Relaxed surfaces of Na2PbF6 (Immm)

Miller indices refer to the conventional cell with roughly a = 3.9 Å, b = 5.4 Å, c = 10.9 Å. A slab's termination, or an adsorbate's site, needn't be the most stable one. Unless it was free, the lattice is the bulk crystal's, which may come from another functional.

A (110) slab (24 F, 8 Na and 4 Pb atoms), relaxed in r2SCAN+rVV10 with the first 18 atoms held:
36
Lattice="6.3962 0 0 -2.9772 5.6611 0 0 0 25.946" pbc="T T F"
F 0.075 0.124 10.546
F 3.134 1.967 10.651
F 0.282 3.69 10.651
Na 4.275 0.055 11.405
Pb 1.167 1.932 11.405
Na -1.941 3.809 11.405
F 2.052 0.174 12.159
F -0.801 1.897 12.159
F 2.259 3.741 12.265
F 1.242 2.056 13.681
F 4.301 3.899 13.787
F 1.449 5.622 13.787
Na 2.203 0.08 14.541
Na -0.955 1.987 14.541
Pb 2.334 3.864 14.541
F 3.218 2.106 15.295
F 0.366 3.829 15.295
F 0.007 0.012 15.4
F 1.794 0.014 7.319
F -0.822 1.595 7.319
F 2.452 4.059 7.283
Na 3.306 1.934 8.199
Na 0.173 3.826 8.199
Pb 3.395 5.621 8.324
F 4.372 0.02 9.058
F 1.091 1.806 9.106
F -2.017 3.879 9.058
F 2.41 3.99 16.84
F 2.106 0.115 16.888
F -0.878 1.917 16.888
Pb 0.106 0.175 17.622
Na 3.328 1.97 17.747
Na 0.195 3.863 17.747
F 4.684 0.121 18.627
F -2.073 4.202 18.627
F 1.049 1.737 18.663

A (101) slab (18 F, 6 Na and 3 Pb atoms), relaxed in r2SCAN+rVV10 with the first 11 atoms held:
27
Lattice="5.3675 0 0 -2.6837 5.806 0 0 0 25.7504" pbc="T T F"
F -1.471 3.878 11.053
F 1.471 3.878 11.053
Na 0 5.617 11.667
F 1.393 1.664 12.321
F 3.974 1.664 12.321
Pb 2.684 3.235 12.875
F -1.393 4.806 13.43
F 1.393 4.806 13.43
Na 0 0.853 14.083
F 1.471 2.592 14.697
F 3.896 2.592 14.697
F 2.048 5.358 7.501
Na 3.105 1.13 8.137
F -1.204 3.178 8.533
F 1.604 2.795 8.721
Pb 2.697 4.483 9.254
F 1.513 0.133 9.459
F 4.252 0.343 9.958
Na 0.09 2.184 10.361
Na -0.09 4.285 15.389
F 3.799 0.32 15.792
F 1.171 0.53 16.291
Pb 2.67 1.987 16.496
F -1.604 3.675 17.03
F 1.204 3.292 17.217
Na 2.263 5.34 17.613
F 3.319 1.112 18.249

A (110) slab (36 F, 12 Na and 6 Pb atoms), relaxed in r2SCAN+rVV10 with the first 18 atoms held:
54
Lattice="6.3962 0 0 -2.9772 5.6611 0 0 0 32.2174" pbc="T T F"
F 1.242 2.056 13.681
F 4.301 3.899 13.787
F 1.449 5.622 13.787
Na 2.203 0.08 14.541
Na -0.955 1.987 14.541
Pb 2.334 3.864 14.541
F 3.218 2.106 15.295
F 0.366 3.829 15.295
F 0.007 0.012 15.4
F 2.408 3.988 16.817
F 2.049 0.171 16.923
F -0.803 1.893 16.923
Pb 0.082 0.135 17.677
Na 3.37 2.012 17.677
Na 0.212 3.919 17.677
F 4.51 0.1 18.43
F -2.011 4.038 18.43
F 1.174 1.944 18.536
F 5.568 1.569 7.323
F 2.436 4.033 7.297
F -1.203 5.658 7.323
Na 3.292 1.912 8.184
Na 0.16 3.803 8.184
Pb 3.379 5.596 8.34
F 4.351 0.009 9.058
F 1.074 1.779 9.116
F -2.018 3.855 9.058
F 0.052 0.087 10.556
F 3.12 1.981 10.64
F 0.301 3.683 10.64
Na 4.255 0.058 11.407
Pb 1.169 1.935 11.401
Na -1.929 3.793 11.407
F 2.044 0.173 12.15
F -0.798 1.889 12.15
F 2.26 3.742 12.272
F 0.156 0.258 19.945
F 3.214 2.11 20.068
F 0.372 3.827 20.068
Na 4.345 0.207 20.81
Pb 1.247 2.064 20.816
Na -1.839 3.942 20.81
F 2.114 0.316 21.578
F -0.704 2.018 21.578
F 2.363 3.913 21.661
F 1.341 2.221 23.102
F 4.433 0.145 23.159
F -1.936 3.991 23.159
Pb 2.455 4.065 23.877
Na 2.255 0.196 24.034
Na -0.876 2.087 24.034
F 3.244 2.43 24.894
F 0.641 4.002 24.894
F 3.398 5.627 24.921
